Relaxed surfaces of WNb5Li6OF35 (P1)

Miller indices refer to the conventional cell with roughly a = 8.4 Å, b = 8.4 Å, c = 9.5 Å, alpha = 98.6°, beta = 72.7°, gamma = 120.0°. A slab's termination, or an adsorbate's site, needn't be the most stable one. Unless it was free, the lattice is the bulk crystal's, which may come from another functional.

A (001) slab (70 F, 12 Li, 10 Nb, 2 O and 2 W atoms), relaxed in r2SCAN+rVV10 with the first 42 atoms held:
96
Lattice="8.434 0 0 -4.213 7.3099 0 0 0 30.4982" pbc="T T F"
F 2.836 1.485 11.84
F -0.05 1.641 11.826
F 5.711 1.659 11.831
F -1.394 3.952 11.831
F 1.503 4.074 11.835
F 4.168 4.08 11.824
F 2.843 6.392 11.834
F -2.685 6.531 11.839
F -0.056 6.521 11.82
W 2.747 0.026 13.132
Nb -1.382 2.414 13.096
Nb 2.833 4.852 13.097
O 1.526 0.734 14.049
F 4.203 0.738 13.985
F 7.038 0.825 14.025
F -0.004 3.203 14.026
F 5.692 3.21 14.049
F 2.846 3.262 14.025
F 4.223 5.625 14.025
F -1.358 5.718 13.985
F 1.478 5.644 14.052
F 1.441 3.983 16.45
F 0.062 6.499 16.446
F 5.648 1.549 16.453
F 0.054 1.621 16.459
F 2.811 1.605 16.466
F -1.415 4.05 16.462
F 4.277 4.052 16.456
F -2.776 6.423 16.464
F 2.809 6.481 16.463
Nb 1.435 2.402 17.392
Nb -2.789 4.84 17.4
Nb 1.436 7.276 17.395
F 4.314 0.736 18.668
F 6.977 0.746 18.655
F 1.422 0.865 18.661
F 0.098 3.178 18.655
F 2.76 3.179 18.662
F 5.65 3.293 18.663
F -1.445 5.609 18.663
F 4.322 5.607 18.668
F 1.423 5.733 18.651
F -0.028 1.63 7.391
F 2.813 1.561 7.389
F 5.675 1.634 7.382
F -1.395 3.995 7.382
F 1.457 4.069 7.393
F 4.185 4.07 7.397
F 2.823 6.433 7.392
F -2.762 6.512 7.389
F -0.029 6.506 7.385
Nb -1.395 2.42 8.334
Nb 2.819 4.859 8.343
Nb -1.392 7.293 8.336
F 1.487 0.755 9.61
F 4.153 0.762 9.593
F 7.029 0.883 9.601
F -0.068 3.197 9.601
F 5.701 3.194 9.595
F 2.823 3.312 9.606
F 1.493 5.626 9.609
F 4.162 5.629 9.605
F -1.4 5.751 9.593
Li 1.397 2.437 10.689
Li 4.248 2.421 10.697
Li 5.645 4.838 10.697
Li 4.206 7.302 10.689
Li 0.005 4.9 10.764
Li 1.378 7.28 10.765
Li 4.224 2.418 19.749
Li -1.401 7.283 19.748
Li -1.356 2.403 19.757
Li 0.038 4.82 19.757
Li 2.832 4.882 19.825
Li 4.205 7.26 19.824
F 5.661 1.465 20.903
F 0.108 1.637 20.889
F 2.782 1.622 20.886
F 1.433 3.932 20.89
F -1.436 4.06 20.883
F 4.332 4.054 20.895
F -2.763 6.373 20.895
F 0.142 6.515 20.902
F 2.775 6.5 20.874
W 5.577 0.006 22.193
Nb 1.447 2.394 22.153
Nb -2.772 4.832 22.154
F 7.038 0.711 23.038
F 1.484 5.699 23.039
O 4.372 0.703 23.131
F 1.445 0.813 23.093
F 0.092 3.177 23.12
F 2.816 3.185 23.093
F 5.685 3.248 23.091
F -1.388 5.604 23.09
F 4.316 5.61 23.131

A (001) slab (105 F, 18 Li, 15 Nb, 3 O and 3 W atoms), relaxed in r2SCAN+rVV10 with the first 48 atoms held:
144
Lattice="8.434 0 0 -4.213 7.3099 0 0 0 39.5542" pbc="T T F"
F 1.441 3.983 16.45
F 0.062 6.499 16.446
F 5.648 1.549 16.453
F 0.054 1.621 16.459
F 2.811 1.605 16.466
F -1.415 4.05 16.462
F 4.277 4.052 16.456
F -2.776 6.423 16.464
F 2.809 6.481 16.463
Nb 1.435 2.402 17.392
Nb -2.789 4.84 17.4
Nb 1.436 7.276 17.395
F 4.314 0.736 18.668
F 6.977 0.746 18.655
F 1.422 0.865 18.661
F 0.098 3.178 18.655
F 2.76 3.179 18.662
F 5.65 3.293 18.663
F -1.445 5.609 18.663
F 4.322 5.607 18.668
F 1.423 5.733 18.651
Li -1.403 7.279 19.745
Li -1.356 2.407 19.754
Li 4.222 2.419 19.753
Li 0.035 4.821 19.754
Li 2.833 4.88 19.82
Li 4.204 7.265 19.825
F 5.662 1.467 20.896
F 0.103 1.641 20.887
F 2.776 1.623 20.882
F 1.432 3.934 20.887
F -1.44 4.062 20.88
F 4.329 4.056 20.891
F -2.765 6.374 20.89
F 0.141 6.513 20.895
F 2.77 6.503 20.877
W 5.573 0.008 22.188
Nb 1.444 2.397 22.152
Nb -2.775 4.834 22.153
F 7.029 0.72 23.041
F 1.468 5.7 23.041
O 4.352 0.716 23.105
F 1.43 0.807 23.081
F 0.084 3.193 23.105
F 2.822 3.186 23.082
F 5.672 3.245 23.081
F -1.385 5.607 23.081
F 4.304 5.626 23.108
F -0.027 1.631 7.392
F 2.813 1.562 7.39
F 5.675 1.635 7.383
F -1.395 3.996 7.384
F 1.457 4.07 7.393
F 4.186 4.071 7.399
F 2.823 6.435 7.394
F -2.762 6.513 7.389
F -0.028 6.506 7.386
Nb -1.395 2.421 8.334
Nb 2.819 4.86 8.344
Nb -1.392 7.294 8.336
F 1.486 0.756 9.609
F 4.153 0.763 9.593
F 7.029 0.883 9.6
F -0.068 3.198 9.601
F 5.701 3.194 9.595
F 2.823 3.312 9.606
F 1.493 5.627 9.609
F 4.162 5.63 9.606
F -1.401 5.751 9.593
Li 1.397 2.438 10.688
Li 4.249 2.422 10.696
Li -2.789 4.839 10.697
Li 4.206 7.303 10.687
Li 0.005 4.901 10.764
Li 1.377 7.28 10.765
F 2.837 1.484 11.837
F -0.051 1.644 11.824
F 5.713 1.657 11.829
F -1.395 3.952 11.829
F 1.503 4.075 11.832
F 4.167 4.081 11.823
F 2.843 6.393 11.833
F -2.685 6.533 11.838
F -0.056 6.521 11.819
W 2.745 0.028 13.131
Nb -1.383 2.415 13.094
Nb 2.832 4.853 13.094
O 1.527 0.739 14.042
F 4.201 0.738 13.983
F 7.039 0.828 14.025
F -0.009 3.208 14.025
F 5.688 3.209 14.042
F 2.844 3.264 14.023
F 1.476 5.644 14.049
F 4.22 5.626 14.024
F -1.364 5.723 13.985
F 0.037 1.53 25.509
F 2.88 1.601 25.517
F 5.637 1.589 25.522
F -1.332 4.034 25.518
F 1.41 4.028 25.518
F 4.264 3.965 25.507
F 0.051 6.403 25.519
F -2.802 6.461 25.514
F 2.884 6.481 25.506
Nb 4.259 2.383 26.448
Nb -4.172 7.257 26.449
Nb 0.039 4.822 26.457
F 1.369 0.726 27.708
F 7.142 0.718 27.724
F 4.249 0.847 27.716
F 2.924 3.158 27.712
F 5.583 3.161 27.718
F 0.044 3.275 27.72
F -1.285 5.589 27.724
F 1.381 5.59 27.721
F 4.249 5.716 27.706
Li 1.469 2.385 28.811
Li 7.05 2.4 28.803
Li 2.865 4.802 28.813
Li 1.426 7.265 28.802
Li -2.776 4.863 28.877
Li -1.403 7.242 28.878
F 2.933 1.619 29.942
F 5.608 1.604 29.94
F 4.258 3.915 29.944
F -1.278 4.037 29.948
F 1.389 4.042 29.938
F 0.061 6.357 29.948
F -2.835 6.483 29.928
F 0.051 1.449 29.956
F 2.966 6.498 29.956
Nb 4.272 2.376 31.206
Nb 0.052 4.815 31.207
W 4.189 7.299 31.246
F 1.428 0.695 32.092
F 4.269 0.795 32.146
F 0.074 3.23 32.143
F 5.64 3.168 32.146
F 1.436 5.588 32.144
F 4.307 5.681 32.092
O 7.194 0.686 32.183
F 2.915 3.16 32.171
F -1.296 5.593 32.183
